Relaxed crystal structures

Bi3SbTe6 (R-3m), relaxed in r2SCAN+rVV10:
{"group": "R-3m", "cell": {"a": 8.737, "c": 31.327}, "sites": [["Bi", "18h", 0.1659, 0.8341, 0.7316], ["Sb", "6c", 0, 0, 0.3972], ["Te", "3a", 0, 0, 0], ["Te", "6c", 0, 0, 0.2126], ["Te", "9e", 0.5, 0, 0], ["Te", "18h", 0.162, 0.838, 0.5481]]}

LuBiTe3 (R-3m), relaxed in r2SCAN+rVV10:
{"group": "R-3m", "cell": {"a": 4.331, "c": 63.016}, "sites": [["Lu", "6c", 0, 0, 0.4492], ["Bi", "6c", 0, 0, 0.0518], ["Te", "6c", 0, 0, 0.14], ["Te", "6c", 0, 0, 0.358], ["Te", "6c", 0, 0, 0.7521]]}
